Relaxed point defects in Dy2O3 (Ia-3)

Each is one defect in a periodic cell, named by the atoms that it adds and removes. Nearby atoms may have rearranged, and its site needn't be the most stable one. Unless it was free, the lattice is the bulk crystal's, which may come from another functional.

One O vacancy (Dy32O47), relaxed in r2SCAN:
79
Lattice="0 0 -10.5978 0 10.5978 0 10.5978 0 0" pbc="T T T"
Dy 10.592 5.302 -10.594
Dy 2.649 8.288 -10.595
O 3.797 1.371 -9.561
O 6.793 3.926 -9.554
O 1.491 6.677 -9.556
O 9.106 9.225 -9.564
O 9.557 1.495 -9.228
O 1.039 3.802 -9.227
O 6.341 6.789 -9.225
O 4.254 9.103 -9.225
O 6.671 1.045 -9.11
O 3.922 4.254 -9.109
O 9.222 6.345 -9.097
O 1.37 9.56 -9.1
Dy 5.3 2.652 -8.298
Dy 0 7.945 -8.297
Dy 2.308 5.304 -7.955
Dy 8.281 10.595 -7.963
Dy 2.993 -0.001 -7.947
Dy 7.609 5.292 -7.946
Dy 0.003 2.644 -7.599
Dy 5.297 7.944 -7.609
O 1.378 1.048 -6.759
O 9.232 4.246 -6.783
O 3.924 6.345 -6.792
O 6.67 9.545 -6.8
O 4.277 1.476 -6.69
O 6.348 3.796 -6.671
O 1.041 6.796 -6.669
O 9.545 9.094 -6.681
O 9.089 1.358 -6.364
O 1.512 3.932 -6.365
O 6.795 6.666 -6.349
O 3.801 9.221 -6.346
Dy 2.699 2.356 -5.344
Dy 7.956 2.983 -5.291
Dy 0.012 5.282 -5.285
Dy 5.307 5.301 -5.299
Dy 2.648 7.608 -5.301
Dy 7.942 8.281 -5.301
Dy 5.298 10.591 -5.302
Dy 10.57 10.562 -5.339
O 6.788 1.368 -4.255
O 3.82 3.935 -4.261
O 9.107 6.669 -4.259
O 1.493 9.259 -4.258
O 9.531 3.821 -3.9
O 4.252 6.796 -3.928
O 6.344 9.095 -3.929
O 3.91 1.044 -3.819
O 6.669 4.253 -3.801
O 1.375 6.355 -3.802
O 9.217 9.54 -3.816
Dy 5.295 2.647 -2.995
Dy 10.596 7.952 -2.992
Dy 7.613 0.002 -2.656
Dy 2.986 5.293 -2.652
Dy 8.285 5.308 -2.651
Dy 2.337 10.575 -2.636
Dy 10.579 2.677 -2.297
Dy 5.302 7.943 -2.309
O 9.22 1.055 -1.49
O 1.362 4.267 -1.483
O 6.665 6.346 -1.495
O 3.933 9.552 -1.493
O 6.341 1.496 -1.376
O 4.25 3.802 -1.376
O 9.549 6.803 -1.372
O 1.052 9.097 -1.371
O 1.489 1.376 -1.087
O 9.095 3.935 -1.039
O 3.8 6.671 -1.044
O 6.797 9.227 -1.048
Dy 0 0.004 -0.009
Dy 5.304 0.002 -0.001
Dy 7.948 2.307 -0.002
Dy 2.642 2.991 -0.007
Dy 5.296 5.297 -0.002
Dy 7.944 7.606 0.001

One O vacancy (Dy32O47, charge -2), loosely relaxed in r2SCAN:
79
Lattice="0 0 -10.5978 0 10.5978 0 10.5978 0 0" pbc="T T T"
Dy 10.584 5.286 -10.59
O 3.792 1.376 -9.565
O 6.79 3.934 -9.551
O 9.11 9.212 -9.559
O 1.484 6.685 -9.549
O 9.559 1.497 -9.221
O 1.038 3.804 -9.219
O 6.338 6.785 -9.229
O 4.253 9.111 -9.233
O 6.66 1.048 -9.121
O 3.924 4.261 -9.118
O 9.217 6.35 -9.079
O 1.372 9.554 -9.082
Dy 5.303 2.655 -8.289
Dy 10.593 7.949 -8.267
Dy 2.314 5.314 -7.961
Dy 8.263 10.577 -7.973
Dy 2.976 0.017 -7.935
Dy 7.629 5.265 -7.93
Dy 0.006 2.633 -7.6
Dy 5.292 7.94 -7.622
O 9.26 4.232 -6.763
O 3.932 6.342 -6.79
O 6.645 9.529 -6.816
O 1.37 1.069 -6.716
O 4.285 1.466 -6.702
O 6.375 3.777 -6.666
O 1.062 6.803 -6.661
O 9.49 9.075 -6.686
O 9.063 1.345 -6.454
O 1.536 3.942 -6.404
O 6.803 6.656 -6.376
O 3.788 9.216 -6.366
Dy 10.504 0.013 -5.277
Dy 2.685 2.413 -5.316
Dy 5.352 5.293 -5.299
Dy 2.649 7.628 -5.292
Dy 7.943 8.251 -5.303
Dy 5.281 10.59 -5.313
Dy 8.044 2.92 -5.213
Dy 0.061 5.247 -5.237
O 6.719 1.369 -4.296
O 3.91 3.934 -4.316
O 9.112 6.655 -4.26
O 1.479 9.288 -4.246
O 9.52 3.915 -3.881
O 4.266 6.794 -3.937
O 6.337 9.097 -3.943
O 3.915 1.007 -3.827
O 6.688 4.245 -3.781
O 1.396 6.395 -3.799
O 9.187 9.416 -3.809
Dy 5.293 2.632 -3.013
Dy 0.002 7.95 -2.982
Dy 7.698 0.068 -2.729
Dy 2.953 5.215 -2.7
Dy 2.315 0.028 -2.643
Dy 8.29 5.314 -2.645
Dy 10.574 2.635 -2.372
Dy 5.297 7.961 -2.322
O 6.655 6.365 -1.495
O 3.921 9.565 -1.498
O 9.196 1.018 -1.385
O 6.348 1.508 -1.392
O 4.264 3.8 -1.385
O 1.373 4.328 -1.413
O 9.544 6.806 -1.356
O 1.049 9.097 -1.359
O 6.805 9.24 -1.053
O 1.466 1.381 -1.047
O 9.083 3.935 -1.035
O 3.789 6.668 -1.05
Dy 5.311 0.011 -0.027
Dy 10.589 0.003 -0.003
Dy 7.959 2.305 -0.005
Dy 2.625 3.001 -0.027
Dy 5.288 5.303 -0.02
Dy 7.94 7.617 -0.002
Dy 2.645 8.288 -0.006

One O vacancy (Dy32O47, charge -1, atomic moments summing to 0.6 μB), relaxed in r2SCAN:
79
Lattice="0 0 -10.5978 0 10.5978 0 10.5978 0 0" pbc="T T T"
Dy 10.586 5.292 -10.593
O 3.793 1.373 -9.563
O 6.792 3.93 -9.553
O 1.485 6.681 -9.552
O 9.109 9.219 -9.562
O 9.56 1.496 -9.226
O 1.038 3.803 -9.223
O 6.337 6.787 -9.228
O 4.253 9.108 -9.229
O 6.665 1.045 -9.117
O 3.923 4.257 -9.114
O 9.219 6.351 -9.087
O 1.372 9.556 -9.089
Dy 5.302 2.653 -8.294
Dy 10.595 7.949 -8.278
Dy 2.311 5.311 -7.96
Dy 8.275 10.586 -7.968
Dy 2.983 0.01 -7.937
Dy 7.619 5.279 -7.939
Dy 0.005 2.639 -7.602
Dy 5.295 7.943 -7.614
O 9.249 4.241 -6.774
O 3.928 6.345 -6.792
O 6.659 9.538 -6.808
O 1.37 1.059 -6.732
O 4.279 1.475 -6.693
O 6.364 3.785 -6.668
O 1.052 6.799 -6.664
O 9.521 9.093 -6.677
O 9.072 1.356 -6.419
O 1.529 3.936 -6.392
O 6.801 6.662 -6.365
O 3.795 9.22 -6.354
Dy 10.523 0.005 -5.288
Dy 2.685 2.388 -5.321
Dy 7.999 2.954 -5.256
Dy 0.044 5.255 -5.255
Dy 5.331 5.299 -5.3
Dy 2.647 7.62 -5.297
Dy 7.946 8.265 -5.302
Dy 5.29 10.593 -5.306
O 6.755 1.368 -4.274
O 3.876 3.936 -4.293
O 9.113 6.659 -4.261
O 1.483 9.277 -4.25
O 9.514 3.876 -3.894
O 4.257 6.794 -3.933
O 6.34 9.096 -3.935
O 3.914 1.03 -3.818
O 6.679 4.25 -3.793
O 1.388 6.378 -3.801
O 9.198 9.462 -3.807
Dy 5.298 2.642 -3.006
Dy 0.001 7.947 -2.987
Dy 7.657 0.033 -2.688
Dy 2.964 5.245 -2.681
Dy 8.287 5.313 -2.649
Dy 2.331 10.594 -2.639
Dy 10.58 2.654 -2.356
Dy 5.298 7.949 -2.316
O 6.659 6.356 -1.495
O 3.928 9.555 -1.495
O 9.21 1.034 -1.429
O 6.346 1.502 -1.384
O 4.252 3.795 -1.381
O 1.364 4.299 -1.44
O 9.545 6.805 -1.364
O 1.053 9.097 -1.364
O 1.481 1.377 -1.079
O 3.79 6.663 -1.052
O 6.801 9.235 -1.053
O 9.091 3.932 -1.044
Dy 5.307 0.007 -0.014
Dy 10.596 0.006 -0.006
Dy 7.957 2.305 -0.005
Dy 2.629 2.997 -0.017
Dy 5.29 5.298 -0.013
Dy 7.942 7.611 0
Dy 2.647 8.285 0

One O vacancy (Dy32O47, charge +1, atomic moments summing to 0.5 μB), loosely relaxed in r2SCAN:
79
Lattice="0 0 -10.5978 0 10.5978 0 10.5978 0 0" pbc="T T T"
Dy 7.937 2.3 -10.593
Dy 0.003 5.312 -10.584
Dy 2.653 8.277 -10.579
Dy 5.305 10.597 -10.591
O 3.788 1.37 -9.564
O 6.796 3.927 -9.562
O 9.105 9.232 -9.563
O 1.49 6.677 -9.548
O 9.559 1.494 -9.227
O 1.044 3.796 -9.227
O 6.341 6.794 -9.228
O 4.247 9.109 -9.22
O 6.668 1.048 -9.112
O 3.92 4.256 -9.112
O 9.223 6.347 -9.101
O 1.365 9.572 -9.095
Dy 5.302 2.664 -8.311
Dy 10.595 7.943 -8.304
Dy 8.272 0.003 -7.97
Dy 2.309 5.305 -7.951
Dy 2.988 10.594 -7.95
Dy 7.606 5.297 -7.95
Dy 10.596 2.652 -7.595
Dy 5.295 7.946 -7.611
O 9.227 4.246 -6.786
O 3.921 6.35 -6.788
O 6.666 9.555 -6.793
O 1.38 1.055 -6.713
O 4.264 1.513 -6.687
O 6.338 3.803 -6.675
O 1.039 6.807 -6.67
O 9.548 9.098 -6.675
O 1.509 3.932 -6.351
O 9.098 1.351 -6.348
O 6.794 6.673 -6.349
O 3.798 9.233 -6.346
Dy 2.733 2.35 -5.367
Dy 10.548 10.518 -5.368
Dy 7.94 2.983 -5.303
Dy 0.007 5.304 -5.301
Dy 5.309 5.313 -5.297
Dy 2.651 7.614 -5.302
Dy 7.923 8.28 -5.294
Dy 5.297 10.59 -5.304
O 6.77 1.372 -4.254
O 3.815 3.942 -4.266
O 9.1 6.667 -4.255
O 1.492 9.285 -4.248
O 9.575 3.777 -3.925
O 4.252 6.805 -3.926
O 6.333 9.105 -3.928
O 3.857 1.07 -3.828
O 6.68 4.25 -3.805
O 1.369 6.369 -3.805
O 9.22 9.555 -3.818
Dy 5.291 2.659 -2.993
Dy 10.59 7.952 -2.982
Dy 7.601 0.005 -2.652
Dy 2.988 5.312 -2.652
Dy 8.288 5.308 -2.656
Dy 2.36 10.541 -2.606
Dy 10.549 2.707 -2.254
Dy 5.311 7.935 -2.304
O 9.219 1.059 -1.497
O 1.36 4.27 -1.49
O 6.677 6.339 -1.5
O 3.929 9.547 -1.495
O 6.332 1.495 -1.375
O 4.246 3.812 -1.382
O 9.551 6.795 -1.372
O 1.061 9.09 -1.361
O 1.489 1.382 -1.142
O 9.117 3.917 -1.049
O 3.804 6.676 -1.044
O 6.792 9.228 -1.048
Dy 2.651 2.997 -0.014
Dy 5.296 5.301 -0.004
Dy 7.945 7.609 -0.002
Dy 10.591 10.595 -0.012

One O vacancy (Dy64O95, charge +2), relaxed in r2SCAN:
159
Lattice="-10.5978 -10.5978 0 -10.5978 0 -10.5978 0 -10.5978 -10.5978" pbc="T T T"
O -12.104 -11.969 -20.148
O -14.854 -14.402 -19.833
O -17.262 -16.938 -19.706
Dy -12.945 -10.597 -18.582
Dy -13.589 -15.895 -18.547
Dy -15.906 -13.249 -18.212
Dy -10.596 -7.95 -18.187
O -17.268 -14.852 -17.389
O -14.532 -11.648 -17.394
O -16.875 -19.691 -17.31
O -14.869 -17.382 -17.271
O -11.672 -12.138 -17.288
O -9.196 -9.526 -17.203
O -19.679 -17.264 -16.952
O -14.401 -14.521 -16.948
O -12.081 -9.272 -16.939
Dy -18.342 -18.798 -16.063
Dy -10.685 -10.766 -16.032
Dy -13.26 -18.205 -15.897
Dy -15.878 -15.863 -15.886
Dy -10.61 -15.889 -15.895
Dy -18.549 -13.58 -15.9
Dy -13.302 -12.926 -15.88
O -17.374 -17.234 -14.859
O -14.408 -9.229 -14.862
O -14.453 -19.822 -14.844
O -12.103 -14.51 -14.839
O -9.107 -11.873 -14.842
O -11.653 -17.385 -14.528
O -16.946 -14.382 -14.519
O -14.86 -12.09 -14.52
O -6.828 -9.489 -14.456
O -11.536 -6.915 -14.545
O -14.533 -16.947 -14.386
O -19.83 -14.852 -14.407
O -9.228 -14.81 -14.399
O -11.963 -11.618 -14.42
Dy -15.909 -18.526 -13.579
Dy -10.611 -13.251 -13.573
Dy -13.605 -10.59 -13.253
Dy -12.911 -5.28 -13.257
Dy -18.207 -15.866 -13.248
Dy -12.911 -15.896 -13.24
Dy -8.173 -10.731 -13.172
Dy -2.996 -10.596 -13.246
Dy -10.602 -18.54 -12.911
Dy -5.267 -13.284 -12.912
Dy -15.902 -13.238 -12.895
Dy -10.697 -7.839 -12.768
O -11.983 -20.142 -12.093
O -9.232 -16.934 -12.094
O -14.531 -14.846 -12.091
O -6.631 -11.68 -12.086
O -17.277 -11.635 -12.086
O -11.973 -9.543 -12.099
O -9.239 -6.314 -12.081
O -11.643 -14.394 -11.966
O -20.161 -12.093 -11.961
O -9.513 -12.123 -11.956
O -14.856 -9.102 -11.973
O -4.275 -9.102 -11.969
O -6.358 -6.775 -11.977
O -11.645 -3.809 -11.972
O -9.1 -9.211 -11.868
O -12.1 -17.264 -11.64
O -17.404 -14.509 -11.637
O -6.777 -14.533 -11.646
O -14.404 -11.962 -11.641
O -3.796 -11.976 -11.648
O -12.092 -6.666 -11.628
Dy -10.61 -21.183 -10.606
Dy -7.954 -18.205 -10.604
Dy -15.9 -15.884 -10.596
Dy -10.607 -15.906 -10.591
Dy -13.253 -13.587 -10.599
Dy -18.548 -12.89 -10.6
Dy -7.935 -12.948 -10.56
Dy -15.907 -10.597 -10.604
Dy -10.597 -10.621 -10.609
Dy -5.277 -10.605 -10.577
Dy -13.267 -8.319 -10.579
Dy -2.655 -8.276 -10.602
Dy -7.94 -7.601 -10.618
Dy -15.895 -5.307 -10.605
Dy -10.58 -5.259 -10.573
Dy -13.247 -2.992 -10.597
O -12.077 -11.961 -9.578
O -6.821 -9.236 -9.589
O -14.382 -6.672 -9.566
O -3.816 -6.665 -9.555
O -9.105 -14.532 -9.549
O -17.399 -9.224 -9.542
O -9.101 -3.913 -9.544
O -9.554 -17.404 -9.214
O -14.857 -14.397 -9.223
O -16.957 -12.078 -9.211
O -6.343 -12.096 -9.224
O -11.62 -9.114 -9.244
O -1.054 -9.096 -9.212
O -9.554 -6.801 -9.242
O -11.975 -14.847 -9.097
O -9.227 -11.64 -9.116
O -14.514 -9.559 -9.114
O -3.941 -9.546 -9.104
O -6.689 -6.349 -9.117
O -11.968 -4.251 -9.103
O -9.241 -1.011 -9.07
Dy -10.602 -13.248 -8.292
Dy -15.866 -7.931 -8.332
Dy -5.314 -7.94 -8.295
Dy -10.593 -2.663 -8.313
Dy -8.282 -15.885 -7.962
Dy -18.202 -10.611 -7.954
Dy -2.991 -5.303 -7.952
Dy -12.897 -10.6 -7.95
Dy -7.618 -10.593 -7.949
Dy -8.29 -5.302 -7.941
Dy -10.602 -7.944 -7.607
Dy -5.3 -2.656 -7.609
O -14.531 -11.638 -6.789
O -9.235 -9.549 -6.796
O -1.365 -6.369 -6.795
O -11.979 -6.339 -6.789
O -6.679 -4.249 -6.786
O -9.556 -14.405 -6.675
O -11.651 -12.097 -6.679
O -6.355 -9.098 -6.683
O -4.253 -6.807 -6.676
O -9.557 -3.779 -6.667
O -6.803 -11.967 -6.352
O -12.108 -9.224 -6.348
O -9.111 -6.66 -6.344
O -3.805 -3.929 -6.349
O -6.799 -1.362 -6.341
Dy -10.58 -15.889 -5.315
Dy -13.243 -12.913 -5.306
Dy -10.602 -10.594 -5.298
Dy -5.316 -10.593 -5.306
Dy -7.957 -8.285 -5.299
Dy -2.655 -7.631 -5.312
Dy -5.295 -5.304 -5.304
Dy -7.944 -2.986 -5.303
Dy -5.282 -0.03 -5.304
O -9.11 -11.968 -4.251
O -6.791 -6.664 -4.257
O -1.5 -3.959 -4.262
O -9.561 -9.099 -3.929
O -6.342 -3.798 -3.932
O -4.265 -1.497 -3.933
O -11.982 -11.653 -3.806
O -6.676 -9.548 -3.806
O -3.889 -6.354 -3.82
Dy -10.599 -13.243 -2.99
Dy -5.304 -7.946 -2.998
Dy -8.297 -10.59 -2.652
Dy -7.612 -5.298 -2.652
O -3.907 -4.274 -1.51
O -6.346 -6.796 -1.378
O -9.112 -9.223 -1.045

One O vacancy (Dy32O47, charge +2), relaxed in HSE06:
79
Lattice="0 0 -10.5978 0 10.5978 0 10.5978 0 0" pbc="T T T"
Dy 7.921 2.286 -10.581
Dy 0.009 5.333 -10.56
Dy 7.944 7.601 -10.595
Dy 2.664 8.266 -10.561
Dy 5.312 10.587 -10.583
O 3.782 1.366 -9.577
O 6.795 3.923 -9.563
O 9.116 9.232 -9.575
O 1.49 6.683 -9.534
O 9.563 1.482 -9.223
O 1.046 3.793 -9.222
O 6.341 6.786 -9.225
O 4.239 9.116 -9.204
O 6.675 1.044 -9.121
O 3.912 4.247 -9.125
O 9.219 6.352 -9.1
O 1.362 9.587 -9.089
Dy 5.316 2.673 -8.341
Dy 10.597 7.932 -8.318
Dy 2.311 5.306 -7.95
Dy 2.994 10.584 -7.955
Dy 8.265 10.591 -7.986
Dy 7.603 5.294 -7.949
Dy 0.002 2.649 -7.579
Dy 5.293 7.938 -7.607
O 9.224 4.227 -6.778
O 3.917 6.351 -6.776
O 6.665 9.548 -6.781
O 4.312 1.5 -6.726
O 6.335 3.803 -6.679
O 1.04 6.806 -6.67
O 9.519 9.061 -6.699
O 1.4 1.075 -6.599
O 1.507 3.934 -6.353
O 6.79 6.672 -6.353
O 9.109 1.325 -6.346
O 3.8 9.232 -6.349
Dy 2.858 2.394 -5.471
Dy 10.505 10.424 -5.439
Dy 7.935 2.97 -5.308
Dy 0.012 5.31 -5.308
Dy 5.321 5.324 -5.293
Dy 2.656 7.614 -5.301
Dy 7.9 8.263 -5.287
Dy 5.304 10.568 -5.308
O 6.738 1.371 -4.25
O 3.835 3.96 -4.262
O 9.099 6.655 -4.242
O 1.478 9.325 -4.232
O 3.767 1.114 -3.861
O 9.652 3.697 -3.935
O 4.251 6.806 -3.919
O 6.331 9.107 -3.922
O 6.707 4.235 -3.808
O 1.369 6.387 -3.81
O 9.22 9.563 -3.833
Dy 5.287 2.668 -2.992
Dy 10.589 7.949 -2.976
Dy 7.585 0.007 -2.65
Dy 2.991 5.327 -2.649
Dy 8.284 5.319 -2.648
Dy 2.418 10.472 -2.569
Dy 5.324 7.919 -2.296
Dy 10.49 2.772 -2.156
O 9.206 1.067 -1.49
O 1.356 4.292 -1.472
O 6.69 6.33 -1.498
O 3.953 9.52 -1.476
O 6.321 1.485 -1.377
O 4.236 3.823 -1.388
O 9.549 6.791 -1.372
O 1.482 1.392 -1.266
O 1.08 9.082 -1.348
O 6.794 9.22 -1.051
O 9.106 3.934 -1.018
O 3.815 6.679 -1.042
Dy 2.655 3.001 -0.022
Dy 5.297 5.3 -0.003
Dy 10.587 10.588 -0.015

One O vacancy (Dy32O47, charge +1, atomic moments summing to 0.5 μB), relaxed in HSE06:
79
Lattice="0 0 -10.5978 0 10.5978 0 10.5978 0 0" pbc="T T T"
Dy 7.933 2.299 -10.59
Dy 0.002 5.317 -10.58
Dy 2.655 8.279 -10.578
Dy 5.306 10.596 -10.59
O 3.794 1.374 -9.563
O 6.791 3.926 -9.558
O 9.11 9.228 -9.562
O 1.487 6.681 -9.544
O 9.556 1.489 -9.224
O 1.045 3.803 -9.223
O 6.342 6.789 -9.224
O 4.246 9.112 -9.217
O 6.671 1.049 -9.116
O 3.917 4.253 -9.117
O 9.219 6.351 -9.104
O 1.368 9.569 -9.1
Dy 5.305 2.665 -8.316
Dy 10.597 7.941 -8.307
Dy 8.274 0 -7.972
Dy 2.307 5.306 -7.952
Dy 2.994 10.593 -7.954
Dy 7.603 5.298 -7.949
Dy 10.597 2.651 -7.591
Dy 5.295 7.946 -7.607
O 9.224 4.243 -6.782
O 3.918 6.353 -6.784
O 6.669 9.551 -6.788
O 1.385 1.056 -6.708
O 4.272 1.502 -6.697
O 6.343 3.807 -6.678
O 1.041 6.801 -6.672
O 9.538 9.094 -6.683
O 9.102 1.351 -6.353
O 1.504 3.93 -6.356
O 6.788 6.675 -6.351
O 3.803 9.23 -6.35
Dy 2.752 2.357 -5.389
Dy 10.542 10.504 -5.384
Dy 7.944 2.985 -5.3
Dy 0.008 5.302 -5.299
Dy 5.309 5.313 -5.299
Dy 2.651 7.612 -5.302
Dy 7.92 8.279 -5.293
Dy 5.299 10.587 -5.304
O 6.763 1.375 -4.252
O 3.822 3.94 -4.266
O 9.104 6.67 -4.251
O 1.487 9.288 -4.245
O 9.574 3.784 -3.915
O 4.249 6.799 -3.923
O 6.335 9.109 -3.924
O 3.85 1.075 -3.836
O 6.683 4.248 -3.809
O 1.373 6.375 -3.809
O 9.216 9.552 -3.826
Dy 5.291 2.659 -2.995
Dy 10.591 7.953 -2.986
Dy 7.597 0.007 -2.653
Dy 2.989 5.309 -2.654
Dy 8.288 5.312 -2.654
Dy 2.366 10.534 -2.599
Dy 5.31 7.934 -2.301
Dy 10.537 2.718 -2.234
O 9.214 1.062 -1.488
O 1.36 4.273 -1.48
O 6.678 6.343 -1.494
O 3.93 9.542 -1.488
O 6.333 1.49 -1.378
O 4.242 3.817 -1.384
O 9.549 6.793 -1.375
O 1.064 9.095 -1.362
O 1.484 1.386 -1.149
O 6.789 9.224 -1.051
O 9.113 3.924 -1.042
O 3.808 6.677 -1.048
Dy 2.649 3 -0.013
Dy 5.296 5.302 -0.004
Dy 7.944 7.604 -0.001
Dy 10.592 10.597 -0.009

One O vacancy (Dy32O47), relaxed in HSE06:
79
Lattice="0 0 -10.5978 0 10.5978 0 10.5978 0 0" pbc="T T T"
Dy 7.945 2.303 -10.596
Dy 10.593 5.304 -10.59
Dy 2.653 8.288 -10.593
O 3.803 1.374 -9.56
O 1.488 6.68 -9.552
O 9.111 9.221 -9.563
O 6.788 3.925 -9.55
O 9.556 1.489 -9.225
O 1.041 3.805 -9.223
O 6.344 6.786 -9.222
O 4.254 9.106 -9.223
O 6.673 1.046 -9.114
O 3.92 4.251 -9.112
O 9.218 6.348 -9.102
O 1.375 9.556 -9.107
Dy 5.303 2.653 -8.303
Dy 0 7.943 -8.301
Dy 2.305 5.305 -7.956
Dy 8.283 10.591 -7.966
Dy 7.605 5.294 -7.945
Dy 3.002 10.594 -7.949
Dy 0.001 2.645 -7.591
Dy 5.298 7.945 -7.604
O 1.383 1.049 -6.761
O 9.228 4.244 -6.779
O 3.921 6.347 -6.789
O 6.673 9.543 -6.793
O 4.276 1.474 -6.694
O 6.35 3.802 -6.673
O 1.042 6.79 -6.671
O 9.539 9.096 -6.686
O 9.092 1.356 -6.371
O 1.51 3.931 -6.371
O 6.79 6.669 -6.35
O 3.806 9.217 -6.348
Dy 2.7 2.358 -5.349
Dy 7.959 2.982 -5.291
Dy 0.014 5.277 -5.282
Dy 5.307 5.302 -5.299
Dy 2.649 7.602 -5.302
Dy 7.94 8.282 -5.3
Dy 5.297 10.591 -5.304
Dy 10.57 10.56 -5.345
O 6.78 1.371 -4.253
O 3.828 3.932 -4.263
O 9.112 6.671 -4.256
O 1.489 9.256 -4.255
O 9.525 3.825 -3.894
O 4.25 6.791 -3.923
O 6.345 9.103 -3.924
O 3.906 1.049 -3.826
O 6.672 4.25 -3.808
O 1.378 6.361 -3.805
O 9.215 9.536 -3.824
Dy 5.295 2.648 -2.997
Dy 10.594 7.953 -2.995
Dy 7.613 0.005 -2.658
Dy 2.987 5.288 -2.656
Dy 8.287 5.307 -2.65
Dy 2.334 10.577 -2.637
Dy 10.573 2.685 -2.286
Dy 5.303 7.943 -2.303
O 9.216 1.06 -1.48
O 1.363 4.268 -1.473
O 6.668 6.349 -1.489
O 3.929 9.549 -1.49
O 6.342 1.49 -1.378
O 4.248 3.809 -1.378
O 9.548 6.797 -1.376
O 1.059 9.101 -1.374
O 1.484 1.38 -1.09
O 3.803 6.671 -1.051
O 6.794 9.225 -1.051
O 9.095 3.936 -1.034
Dy 0 0.002 -0.01
Dy 5.304 0 0
Dy 2.643 2.998 -0.009
Dy 5.295 5.299 -0.002
Dy 7.945 7.602 -0.001

One O vacancy (Dy32O47, charge -1, atomic moments summing to 0.5 μB), relaxed in HSE06:
79
Lattice="0 0 -10.5978 0 10.5978 0 10.5978 0 0" pbc="T T T"
Dy 10.589 5.294 -10.592
Dy 2.65 8.287 -10.595
O 3.798 1.377 -9.561
O 9.112 9.215 -9.558
O 6.789 3.927 -9.549
O 1.482 6.685 -9.546
O 9.561 1.49 -9.222
O 1.041 3.806 -9.221
O 6.34 6.785 -9.225
O 4.254 9.108 -9.227
O 6.668 1.047 -9.12
O 3.921 4.255 -9.117
O 9.215 6.352 -9.092
O 1.375 9.553 -9.094
Dy 5.304 2.654 -8.299
Dy 10.593 7.947 -8.282
Dy 2.307 5.31 -7.958
Dy 8.277 10.585 -7.968
Dy 2.995 0.004 -7.94
Dy 7.613 5.283 -7.937
Dy 0.004 2.64 -7.594
Dy 5.298 7.945 -7.609
O 9.243 4.237 -6.77
O 3.926 6.349 -6.79
O 6.664 9.536 -6.801
O 1.378 1.061 -6.742
O 4.281 1.469 -6.699
O 6.365 3.793 -6.67
O 1.053 6.794 -6.665
O 9.518 9.099 -6.679
O 9.078 1.354 -6.421
O 1.525 3.934 -6.397
O 6.794 6.663 -6.362
O 3.801 9.215 -6.355
Dy 10.531 0.009 -5.295
Dy 2.686 2.386 -5.331
Dy 8 2.953 -5.256
Dy 0.042 5.251 -5.253
Dy 5.325 5.298 -5.299
Dy 2.647 7.613 -5.298
Dy 7.945 8.268 -5.3
Dy 5.291 10.591 -5.308
O 6.748 1.37 -4.272
O 3.876 3.931 -4.294
O 9.117 6.661 -4.257
O 1.482 9.276 -4.245
O 9.51 3.876 -3.891
O 4.254 6.792 -3.928
O 6.34 9.101 -3.931
O 3.908 1.032 -3.828
O 6.68 4.246 -3.799
O 1.388 6.384 -3.805
O 9.198 9.466 -3.818
Dy 5.296 2.641 -3.01
Dy 10.595 7.951 -2.99
Dy 7.654 0.034 -2.69
Dy 2.967 5.247 -2.68
Dy 2.325 0.001 -2.636
Dy 8.289 5.31 -2.65
Dy 10.575 2.655 -2.349
Dy 5.299 7.949 -2.309
O 6.662 6.358 -1.489
O 3.922 9.553 -1.492
O 9.203 1.033 -1.424
O 6.346 1.496 -1.387
O 4.251 3.805 -1.386
O 1.367 4.301 -1.436
O 9.543 6.798 -1.368
O 1.059 9.101 -1.367
O 1.475 1.382 -1.077
O 3.796 6.667 -1.052
O 6.797 9.232 -1.054
O 9.095 3.93 -1.042
Dy 5.307 0.005 -0.012
Dy 10.593 0.003 -0.008
Dy 7.956 2.299 -0.004
Dy 2.633 3.006 -0.019
Dy 5.292 5.299 -0.01
Dy 7.943 7.608 -0.001

One O vacancy (Dy32O47, charge -2), relaxed in HSE06:
79
Lattice="0 0 -10.5978 0 10.5978 0 10.5978 0 0" pbc="T T T"
Dy 7.95 2.286 -10.592
Dy 7.943 7.605 -10.591
Dy 0.004 10.593 -10.582
O 3.788 1.375 -9.575
O 6.784 3.922 -9.547
O 1.483 6.681 -9.55
O 9.122 9.204 -9.544
O 9.566 1.487 -9.216
O 1.044 3.808 -9.227
O 6.34 6.771 -9.218
O 4.254 9.109 -9.231
O 6.664 1.047 -9.124
O 3.913 4.256 -9.131
O 9.22 6.341 -9.082
O 1.381 9.534 -9.088
Dy 5.296 2.652 -8.298
Dy 10.591 7.948 -8.271
Dy 2.31 5.31 -7.959
Dy 8.276 10.58 -7.965
Dy 2.983 0.008 -7.945
Dy 7.61 5.255 -7.916
Dy 0.003 2.641 -7.599
Dy 5.293 7.937 -7.612
O 1.378 1.086 -6.753
O 9.249 4.236 -6.755
O 3.925 6.344 -6.785
O 6.652 9.526 -6.811
O 4.272 1.447 -6.715
O 6.324 3.803 -6.688
O 1.069 6.807 -6.673
O 9.503 9.104 -6.675
O 9.079 1.363 -6.467
O 1.524 3.945 -6.389
O 6.791 6.658 -6.363
O 3.787 9.204 -6.373
Dy 2.692 2.38 -5.348
Dy 0.035 5.282 -5.272
Dy 5.34 5.275 -5.303
Dy 2.649 7.622 -5.293
Dy 7.943 8.268 -5.302
Dy 5.272 10.581 -5.31
Dy 10.472 0.076 -5.229
Dy 8.091 2.892 -5.151
O 6.659 1.39 -4.334
O 3.856 3.934 -4.279
O 9.116 6.672 -4.264
O 1.476 9.278 -4.225
O 9.577 3.968 -3.873
O 4.265 6.803 -3.928
O 6.351 9.117 -3.94
O 3.906 1.022 -3.829
O 6.697 4.241 -3.79
O 1.398 6.381 -3.815
O 9.199 9.418 -3.812
Dy 5.293 2.639 -3.021
Dy 0.005 7.948 -2.991
Dy 7.725 0.138 -2.783
Dy 2.983 5.27 -2.667
Dy 2.323 0.007 -2.648
Dy 8.302 5.316 -2.648
Dy 10.479 2.572 -2.371
Dy 5.33 7.975 -2.309
O 6.668 6.359 -1.483
O 3.926 9.556 -1.495
O 6.351 1.503 -1.406
O 4.251 3.81 -1.387
O 1.39 4.33 -1.444
O 9.547 6.792 -1.364
O 1.062 9.096 -1.359
O 9.19 0.985 -1.341
O 1.451 1.379 -1.088
O 9.092 3.91 -1.044
O 3.815 6.679 -1.049
O 6.788 9.212 -1.012
Dy 5.323 0 -0.033
Dy 2.617 3.004 -0.039
Dy 5.299 5.296 -0.012
Dy 10.594 5.28 -0.007
Dy 2.654 8.288 0.001
